Relaxed structures: amorphous Sn72Zr28 oxide

A learned potential made each cell by melting and quenching, and DFT then relaxed it at 0 K.

A cell of the glass, with its volume free (O66Sn24Zr9), relaxed in r2SCAN+rVV10:
99
Lattice="10.8228 0 0 0 10.8228 0 0 0 10.8228" pbc="T T T"
Zr 7.482 7.409 0
O 0.413 9.606 0.061
Sn 9.371 10.225 0.23
Zr 10.585 5.005 0.32
O 6.225 4.032 0.426
O 8.691 5.895 0.502
O 9.147 3.46 0.562
O 5.387 0.852 0.743
O 1.292 3.684 0.723
O 1.686 1.153 0.773
O 8.151 0.574 1.094
Sn 2.019 10.018 1.225
O 8.839 8.538 1.326
O 3.956 5.064 1.397
O 4.274 7.92 1.44
Sn 5.067 2.735 1.48
Sn 5.091 9.777 1.471
O 0.3 6.311 1.68
O 6.709 6.541 1.713
Zr 7.669 4.595 1.831
Sn 1.672 2.479 2.31
O 6.949 2.62 2.357
Sn 4.93 6.358 2.571
O 0.771 9.27 2.64
Zr 10.185 7.693 2.688
O 6.616 9.845 2.725
O 3.581 10.28 2.673
O 3.594 2.461 2.789
Zr 7.667 0.895 3.099
O 9.771 1.026 3.337
O 5.871 4.638 3.308
O 8.942 4.27 3.448
O 0.685 3.483 3.613
O 8.371 6.933 3.625
O 1.73 0.865 3.667
O 5.51 1.491 4.063
O 5.414 7.608 4.145
O 9.462 9.167 4.138
Zr 7.396 8.674 4.202
Sn 3.688 0.693 4.311
Sn 0.187 10.475 4.307
O 10.777 6.699 4.556
Zr 10.064 2.683 4.687
O 7.998 2.236 4.861
Sn 6.113 3.322 4.857
O 7.42 10.598 4.938
Sn 8.987 5.592 4.969
O 1.414 9.397 5.479
O 4.167 9.934 5.681
O 0.083 1.099 5.798
O 7.192 4.783 5.758
O 4.308 3.953 5.915
O 3.05 7.026 5.859
Sn 1.064 7.508 5.981
O 10.072 4.199 6.058
Sn 4.83 8.079 6.1
O 3.21 1.36 6.208
O 6.958 8.275 6.165
Sn 7.692 0.8 6.624
O 6.176 2.139 6.625
O 8.81 6.39 6.826
O 9.287 10.156 6.901
O 1.282 5.737 7.073
O 5.205 6.376 7.07
Sn 3.343 5.385 7.169
Sn 3.03 10.511 7.434
Sn 4.434 2.571 7.459
O 10.564 7.881 7.488
O 9.12 1.926 7.558
Sn 8.442 8.468 7.615
Sn 6.932 5.44 7.665
Sn 10.692 0.532 7.77
Sn 10.309 5.115 7.856
O 4.033 8.796 8.043
O 6.988 10.3 8.054
O 2.856 3.6 8.18
O 1.285 9.73 8.16
O 1.625 1.284 8.389
O 5.485 4.191 8.464
O 4.375 0.832 8.581
O 8.47 4.45 8.608
O 7.444 7.121 8.751
O 3.352 6.005 9.118
O 0.083 3.627 9.21
O 6.981 1.973 9.449
Sn 0.474 8.205 9.363
Sn 8.818 2.633 9.549
O 10.7 6.247 9.52
O 9.164 8.802 9.567
Sn 6.042 0.298 9.657
O 9.927 0.868 9.723
Zr 1.908 2.627 9.83
Zr 3.961 7.921 9.963
Sn 4.639 4.854 10.245
O 5.566 6.65 10.224
O 2.053 7.766 10.44
O 3.822 2.983 10.583
O 6.186 9.269 10.579
O 3.563 9.885 10.779
